Relaxed crystal structures

Tl3AgO2 (Ibam), relaxed in r2SCAN:
{"group": "Ibam", "cell": {"a": 6.179, "b": 13.001, "c": 6.83}, "sites": [["Tl", "4a", 0, 0, 0.25], ["Tl", "8g", 0, 0.2837, 0.25], ["Ag", "4d", 0.5, 0, 0], ["O", "8j", 0.2794, 0.1156, 0]]}

KAg3O2 (Ima2), relaxed in r2SCAN:
{"group": "Ima2", "cell": {"a": 6.182, "b": 11.091, "c": 6.332}, "sites": [["K", "4a", 0, 0, 0], ["Ag", "4b", 0.25, 0.022, 0.4877], ["Ag", "8c", 0.0006, 0.2351, 0.715], ["O", "4b", 0.25, 0.1381, 0.2235], ["O", "4b", 0.25, 0.6094, 0.2273]]}

Cs3AgO2 (P42/mnm), relaxed in r2SCAN:
{"group": "P4_2/mnm", "cell": {"a": 6.758, "c": 7.656}, "sites": [["Cs", "2a", 0, 0, 0], ["Cs", "4d", 0, 0.5, 0.25], ["Ag", "2b", 0, 0, 0.5], ["O", "4f", 0.2895, 0.2895, 0]]}

Tl3CuO2 (C2/c), relaxed in BEEF-vdW:
{"group": "C2/c", "cell": {"a": 12.192, "b": 4.994, "c": 11.085, "beta": 118.78}, "sites": [["Tl", "4e", 0, 0.272, 0.25], ["Tl", "8f", 0.1343, 0.2468, 0.6088], ["Cu", "4c", 0.25, 0.25, 0], ["O", "8f", 0.1944, 0.4341, 0.8372]]}

Tl3CuO2 (C2/c), relaxed in r2SCAN:
{"group": "C2/c", "cell": {"a": 11.755, "b": 4.69, "c": 10.702, "beta": 117.25}, "sites": [["Tl", "4e", 0, 0.2488, 0.25], ["Tl", "8f", 0.1347, 0.2602, 0.6042], ["Cu", "4c", 0.25, 0.25, 0], ["O", "8f", 0.1917, 0.4366, 0.8343]]}

K3TlO2 (Iba2), relaxed in BEEF-vdW:
{"group": "Iba2", "cell": {"a": 6.558, "b": 13.163, "c": 6.932}, "sites": [["K", "4a", 0, 0, 0.25], ["K", "8c", 0.0051, 0.2539, 0.2314], ["Tl", "4b", 0.5, 0, 0.064], ["O", "8c", 0.2321, 0.1332, -0.029]]}

K3TlO2 (Imm2), relaxed in r2SCAN:
{"group": "Imm2", "cell": {"a": 4.009, "b": 11.953, "c": 6.2}, "sites": [["K", "2a", 0, 0, 0], ["K", "4d", 0, 0.2563, 0.3205], ["Tl", "2b", 0, 0.5, 0.9353], ["O", "4d", 0, 0.3665, 0.6897]]}
